Relaxed surfaces of BaNdAlO4 (I4mm)

Miller indices refer to the conventional cell with roughly a = 3.8 Å, c = 12.7 Å. A slab's termination, or an adsorbate's site, needn't be the most stable one. Unless it was free, the lattice is the bulk crystal's, which may come from another functional.

A (110) slab (10 Al, 10 Ba, 10 Nd and 40 O atoms), relaxed in r2SCAN with the first 18 atoms held:
70
Lattice="6.9149 0 0 -2.6953 9.9452 0 0 0 29.3042" pbc="T T F"
O 2.362 0.465 13.302
O 3.417 2.951 13.302
O 4.472 5.437 13.302
O -1.388 7.924 13.302
O 6.693 0.094 14.652
Nd 4.372 1.079 14.652
Ba 1.05 2.488 14.652
O 5.628 3.48 14.652
Al 3.834 4.241 14.652
O 1.888 5.067 14.652
Nd -0.433 6.051 14.652
Ba 3.16 7.461 14.652
O 0.823 8.453 14.652
Al -0.971 9.214 14.652
O 2.362 0.465 16.003
O 3.417 2.951 16.003
O 4.472 5.437 16.003
O -1.388 7.924 16.003
O 4.678 5.038 8.044
O -1.075 8.256 8.017
Ba 3.128 7.223 8.629
Ba 1.061 2.695 8.912
O 1.457 5.254 9.074
Nd -0.501 6.32 9.072
O 6.692 0.087 9.249
Al 4.362 4.108 9.45
Al -1.319 9.236 9.42
Nd 4.535 0.814 9.597
O 5.731 3.015 9.749
O 1.263 8.532 9.732
O 3.252 2.968 10.298
O 2.223 0.552 10.425
O 4.602 5.386 10.669
O -1.434 7.93 10.663
Ba 2.133 5.004 11.803
O 4.513 1.012 11.887
Al 2.671 1.78 11.917
O 0.922 2.572 11.961
Al 4.856 6.737 11.982
O 3.033 7.478 11.993
Nd 0.68 8.4 11.963
Ba 4.21 9.909 12.035
Nd 5.577 3.59 12.084
O -0.177 5.985 12.111
Nd 5.463 3.525 17.248
O 4.632 1.046 17.263
Ba 2.127 4.972 17.33
O -0.192 5.961 17.326
Nd 0.671 8.495 17.318
Al 2.818 1.696 17.353
O 0.726 2.627 17.447
Al 4.873 6.766 17.381
O 3.077 7.461 17.411
Ba -2.656 9.911 17.468
O 2.43 0.41 18.638
O 3.362 2.922 18.669
O -1.346 7.914 18.707
O 4.608 5.408 18.788
O 1.067 8.157 19.63
Al 3.785 4.215 19.828
Nd -0.157 6.026 19.897
Nd 4.374 1.082 19.99
O 6.406 0.182 20.111
Al -0.504 8.91 20.18
O 2.212 4.902 20.288
Ba 0.975 2.175 20.477
O 5.197 3.385 20.511
Ba 3.389 7.566 20.462
O 2.623 0.353 21.216
O -1.034 7.501 21.218

A (110) slab (5 Al, 5 Ba, 5 Nd and 20 O atoms), relaxed in r2SCAN:
35
Lattice="5.4017 0 0 -2.7008 6.3656 0 0 0 29.3042" pbc="T T F"
O 1.075 2.212 8.204
Ba 2.662 6.349 8.83
O 2.685 0.018 9.124
Al 2.486 1.898 9.341
O 2.973 3.772 9.385
Nd -0.026 3.682 9.463
O 4.148 1.863 10.495
O 1.401 2.04 10.767
Al 0.017 1.751 11.944
O 2.735 6.102 11.897
Ba 0.028 6.35 11.923
Nd 2.792 3.595 11.981
O -0.088 3.804 11.972
O 4.061 1.904 13.283
O 1.349 1.956 13.331
Al 2.701 1.8 14.652
Nd -0.003 3.538 14.652
O 2.79 3.769 14.652
O 0.017 6.087 14.652
Ba 2.721 6.309 14.652
O 4.061 1.904 16.021
O 1.349 1.956 15.973
Nd 2.792 3.595 17.323
O -0.088 3.804 17.332
Al 0.017 1.751 17.36
O 2.735 6.102 17.407
Ba 0.028 6.35 17.381
O 1.401 2.04 18.537
O 4.148 1.863 18.809
Nd -0.026 3.682 19.841
O 2.973 3.772 19.919
Al 2.486 1.898 19.963
O 2.685 0.018 20.181
Ba 2.662 6.349 20.474
O 1.075 2.212 21.101

A (110) slab (5 Al, 5 Ba, 5 Nd and 20 O atoms), relaxed in r2SCAN with the first 14 atoms held:
35
Lattice="5.4017 0 0 -2.7008 6.3656 0 0 0 27.9538" pbc="T T F"
Al 0 1.873 11.951
Nd 2.701 3.603 11.951
O 0 3.822 11.951
O 2.701 6.125 11.951
Ba 0 6.361 11.951
O 1.35 1.993 13.302
O 4.051 1.993 13.302
Al 2.701 1.873 14.652
Nd 0 3.603 14.652
O 2.701 3.822 14.652
O 0 6.125 14.652
Ba 2.701 6.361 14.652
O 1.35 1.993 16.003
O 4.051 1.993 16.003
O 1.407 2.185 8.071
O 3.995 2.185 8.071
Ba 0 0.043 8.784
O 0 5.95 9.249
Al 2.701 2.103 9.315
Nd 0 3.649 9.289
O 2.701 3.97 9.679
O 1.355 1.939 10.667
O 4.047 1.939 10.667
Nd 2.701 3.641 17.232
Ba 2.701 0.009 17.261
Al 0 1.768 17.341
O 0 3.812 17.436
O 2.701 6.152 17.442
O 1.305 1.924 18.734
O 4.097 1.924 18.734
Nd 0 3.786 19.766
O 2.701 3.851 19.786
Al 2.701 1.916 19.873
O 0 6.121 20.001
Ba 2.701 6.351 20.268

A (211) slab (14 Al, 14 Ba, 14 Nd and 56 O atoms), relaxed in r2SCAN with the first 36 atoms held:
98
Lattice="8.5408 0 0 -3.4163 12.8453 0 0 0 27.6509" pbc="T T F"
O 7.687 0.579 11.835
O 1.708 7.002 11.835
O 5.979 4.788 12.132
Al 1.708 4.907 12.117
O 0 11.211 12.132
Al 4.27 11.33 12.117
O 1.708 2.976 12.376
O 4.27 9.398 12.376
Ba 1.708 0.459 12.713
Ba 4.27 6.882 12.713
O 0 4.902 12.979
O 2.562 11.325 12.979
Nd 4.27 3.306 13.193
Nd -1.708 9.728 13.193
O 4.27 0.807 13.528
O -1.708 7.229 13.528
O 2.562 5.016 13.825
Al 6.833 5.135 13.809
O 5.124 11.438 13.825
Al 0.854 11.557 13.809
O 6.833 3.203 14.069
O 0.854 9.626 14.069
Ba 6.833 0.686 14.406
Ba 0.854 7.109 14.406
O 5.124 5.129 14.672
O -0.854 11.552 14.672
Nd 0.854 3.533 14.886
Nd 3.416 9.955 14.886
O 0.854 1.034 15.221
O 3.416 7.456 15.221
O -0.854 5.243 15.518
Al 3.416 5.362 15.502
O 1.708 11.665 15.518
Al -2.562 11.784 15.502
O 3.416 3.43 15.762
O -2.562 9.853 15.762
O -0.275 3.531 7.613
Nd 6.095 2.94 7.887
O 3.954 10.477 8.03
O 0.008 6.492 8.527
O 6.372 1 8.63
Nd -0.055 8.872 8.577
Ba 5.167 12.66 8.737
O 4.178 4.048 8.783
Al -0.214 4.755 8.825
O -1.714 10.426 8.806
Al 2.539 10.519 9.005
Ba 2.702 6.297 9.098
O 2.191 8.783 9.286
O 0.86 10.99 9.345
O 6.772 4.345 9.665
Nd 5.066 9.285 9.865
O 2.462 0.296 10.062
Nd 2.727 2.728 10.059
O 5.082 6.71 10.073
O 0.873 4.362 10.23
Al -0.866 11.232 10.333
Al 5.081 4.687 10.412
O 3.377 10.961 10.505
O -0.656 9.082 10.764
Ba 5.176 0.224 10.913
O 4.957 2.75 10.963
Ba -0.917 6.609 11.131
O 3.353 4.76 11.24
O -2.567 11.069 11.215
Nd 7.583 3.001 11.665
Nd 1.678 9.423 11.706
Ba 3.443 0.92 16.141
Ba 5.975 7.32 16.18
O 1.688 5.355 16.34
O 4.295 11.841 16.284
Nd 5.992 3.591 16.545
Nd 0.09 10.149 16.548
O 5.99 1.211 16.961
O -0.035 7.955 17.075
O -0.018 3.471 17.173
O 4.235 5.492 17.154
O 2.681 9.969 17.168
O -1.713 11.953 17.174
Al -0.05 5.315 17.308
Al 2.622 11.88 17.253
Ba 0.036 1.098 17.936
O 6.764 5.525 18.122
Ba 2.65 7.55 18.1
O 0.898 11.903 18.053
Nd 5.104 10.395 18.179
Nd 2.52 4.148 18.367
O 5.245 8.21 18.578
O 5.009 3.451 18.668
Al 5.111 5.25 18.728
Al -0.743 12.058 18.705
O 0.864 5.645 18.816
O 3.558 12.116 18.837
O 2.57 0.907 19.147
O -1.29 10.506 19.3
Ba -1.007 7.784 19.485
Ba 5.162 1.114 19.566
O 3.745 5.576 19.727

A (101) slab (4 Al, 4 Ba, 4 Nd and 16 O atoms), relaxed in r2SCAN with the first 10 atoms held:
28
Lattice="3.8196 0 0 -1.9098 6.6459 0 0 0 29.8265" pbc="T T F"
Ba 1.91 5.543 12.848
O 1.91 0.811 13.422
Nd 0 2.354 13.885
O 0 4.769 14.61
Al 1.91 0.147 15.217
O 0 0.262 15.251
O 1.91 2.014 15.777
Ba 1.91 4.446 16.507
O 0 6.359 17.081
Nd 0 1.256 17.544
O 0 2.51 7.784
Al 1.91 2.723 8.131
O 1.91 4.246 8.945
Ba 0 0.029 9.085
O 1.91 1.745 9.62
Nd 0 3.524 10.348
O 0 5.937 10.888
Al 1.91 1.189 11.539
O 0 1.334 11.517
O 1.91 3.103 11.986
O 0 3.727 18.264
Al 0 5.613 18.843
O 1.91 5.786 18.803
O 1.91 1.01 19.265
Ba 1.91 3.331 20.525
O 0 5.425 20.744
Nd 0 0.141 20.976
O 0 2.14 21.669

A (107) slab (7 Al, 7 Ba, 7 Nd and 28 O atoms), relaxed in r2SCAN with the first 21 atoms held:
49
Lattice="3.8196 0 0 -1.9098 14.8066 0 0 0 28.2864" pbc="T T F"
Al 0 10.439 12.058
O 1.91 10.49 12.167
O 0 14.725 12.176
Ba 1.91 4.459 12.826
Nd 1.91 12.907 12.8
O 0 8.766 12.988
O 0 2.633 13.434
Al 0 6.99 13.701
O 1.91 7.042 13.809
O 0 11.277 13.818
Nd 1.91 9.459 14.442
Ba 1.91 1.01 14.468
O 0 5.318 14.63
O 1.91 13.991 15.076
Al 0 3.542 15.343
O 1.91 3.593 15.451
O 0 7.828 15.46
Nd 1.91 6.01 16.084
Ba 0 12.368 16.11
O 0 1.869 16.272
O 1.91 10.543 16.719
Ba 1.91 14.561 7.895
O 1.91 4.273 8.371
O 0 13.057 8.612
O 0 2.393 8.824
Al 1.91 2.497 9.025
O 1.91 0.754 9.508
Nd 0 4.709 9.513
Ba 1.91 11.213 9.493
O 0 9.617 10.311
Al 0 13.812 10.38
O 1.91 13.925 10.479
O 1.91 3.094 10.713
Ba 1.91 7.971 11.145
Nd 0 1.42 11.313
O 0 12.21 11.299
O 0 5.993 11.391
Al 0 0.243 17.113
O 1.91 0.282 17.13
O 0 4.302 17.109
Nd 1.91 2.674 17.708
O 1.91 13.374 17.786
O 1.91 7.248 17.878
Ba 0 8.822 17.972
O 0 1.179 18.816
O 0 11.636 18.849
Al 1.91 11.95 18.841
Nd 0 14.142 19.471
O 1.91 13.049 20.281

A (105) slab (5 Al, 5 Ba, 5 Nd and 20 O atoms), relaxed in r2SCAN with the first 14 atoms held:
35
Lattice="3.8196 0 0 -1.9098 11.4762 0 0 0 26.8556" pbc="T T F"
Nd 1.91 10.297 11.359
O 0 6.225 12.137
Ba 1.91 1.939 12.594
O 0 8.829 12.6
Al 0 4.57 13.097
O 1.91 4.636 13.197
O 0 0.219 13.457
Nd 1.91 7.119 13.478
O 0 3.047 14.256
O 0 5.651 14.718
Ba 0 10.237 14.712
Al 0 1.391 15.215
O 1.91 1.458 15.315
O 1.91 8.517 15.575
O 1.91 1.139 8.073
Ba 1.91 8.079 8.373
O 1.91 10.835 8.807
Al 0 10.991 8.994
Nd 0 1.779 9.127
O 0 6.725 9.339
O 0 9.353 9.8
Ba 1.91 5.115 10.44
O 1.91 0.372 10.572
O 0 3.283 10.826
Al 0 7.743 10.997
O 1.91 7.854 10.999
Nd 1.91 3.935 15.774
O 1.91 11.332 16.16
O 0 2.51 16.82
Ba 0 7.006 17.1
O 1.91 5.473 17.323
Al 1.91 10.073 17.395
O 0 9.778 17.466
Nd 1.91 0.878 17.756
O 1.91 11.348 18.678

A (116) slab (7 Al, 7 Ba, 7 Nd and 28 O atoms), relaxed in r2SCAN with the first 19 atoms held:
49
Lattice="5.4017 0 0 0 10.304 0 0 0 27.4797" pbc="T T F"
Nd 2.701 0.102 11.669
O 0 0.237 11.841
O 0 3.784 11.984
Al 2.701 7.213 11.977
Ba 2.701 3.929 12.169
O 1.35 6.225 12.906
O 4.051 6.225 12.906
Nd 0 8.283 13.338
O 2.701 8.417 13.51
Al 0 5.089 13.645
O 2.701 1.66 13.652
Ba 0 1.806 13.838
O 1.35 4.102 14.574
O 4.051 4.102 14.574
Nd 2.701 6.159 15.007
O 0 6.293 15.178
Al 2.701 2.966 15.314
O 0 9.84 15.321
Ba 2.701 9.986 15.506
O 2.64 2.074 7.425
Nd 2.917 4.081 8.333
O 5.076 3.915 8.739
Ba 2.694 8.161 8.677
Al 2.672 1.137 8.833
O 5.375 8.135 8.81
O 1.354 0.206 9.516
O 4.035 0.272 9.531
O 2.687 5.823 9.996
O 2.597 2.477 10.071
Nd 0.033 2.212 10.197
Al 5.397 9.293 10.198
Ba 0.005 6.048 10.37
O 1.39 8.346 11.176
O 4.003 8.351 11.172
O 1.39 1.897 16.132
O 4.027 1.935 16.221
Nd 0 4.013 16.793
O 2.667 4.12 16.943
O 2.71 7.708 16.917
Al 5.382 0.837 17.098
Ba 5.4 7.776 17.429
O 1.38 10.126 17.886
O 3.991 10.182 17.933
Nd 2.576 1.917 18.168
Al 2.702 9.004 18.3
O 0.203 2.221 18.359
O 5.353 5.503 18.456
Ba 2.703 5.714 19.226
O 2.694 8.01 19.657

A (001) slab (8 Al, 8 Ba, 8 Nd and 32 O atoms), relaxed in r2SCAN with the first 20 atoms held:
56
Lattice="7.6391 0 0 0 7.6391 0 0 0 28.5312" pbc="T T F"
O 0 0 14.03
O 3.82 0 14.03
O 0 3.82 14.03
O 3.82 3.82 14.03
Ba 1.91 1.91 14.266
Ba 5.729 1.91 14.266
Ba 1.91 5.729 14.266
Ba 5.729 5.729 14.266
Al 0 0 16.143
Al 3.82 0 16.143
Al 0 3.82 16.143
Al 3.82 3.82 16.143
O 1.91 0 16.263
O 5.729 0 16.263
O 0 1.91 16.263
O 3.82 1.91 16.263
O 1.91 3.82 16.263
O 5.729 3.82 16.263
O 0 5.729 16.263
O 3.82 5.729 16.263
Ba 0 0 7.925
O 1.908 0 9.612
O 5.731 0 9.612
O 0 1.908 9.612
O 0 5.731 9.612
Al 1.917 1.917 9.94
Al 5.722 1.917 9.94
Al 1.917 5.722 9.94
Al 5.722 5.722 9.94
O 3.82 1.919 10.024
O 1.919 3.82 10.024
O 5.72 3.82 10.024
O 3.82 5.72 10.024
Nd 3.82 0 11.533
Nd 0 3.82 11.533
Nd 3.82 3.82 11.54
Nd 0 0 11.669
O 1.758 1.758 11.712
O 5.881 1.758 11.712
O 1.758 5.881 11.712
O 5.881 5.881 11.712
Nd 1.932 1.932 17.953
Nd 5.707 1.932 17.953
Nd 1.932 5.707 17.953
Nd 5.707 5.707 17.953
O 0 0 18.104
O 3.82 0 18.145
O 0 3.82 18.145
O 3.82 3.82 18.057
O 1.767 1.767 20.196
O 5.872 1.767 20.196
O 1.767 5.872 20.196
O 5.872 5.872 20.196
Ba 0 0 20.692
Ba 3.82 0 20.665
Ba 0 3.82 20.665
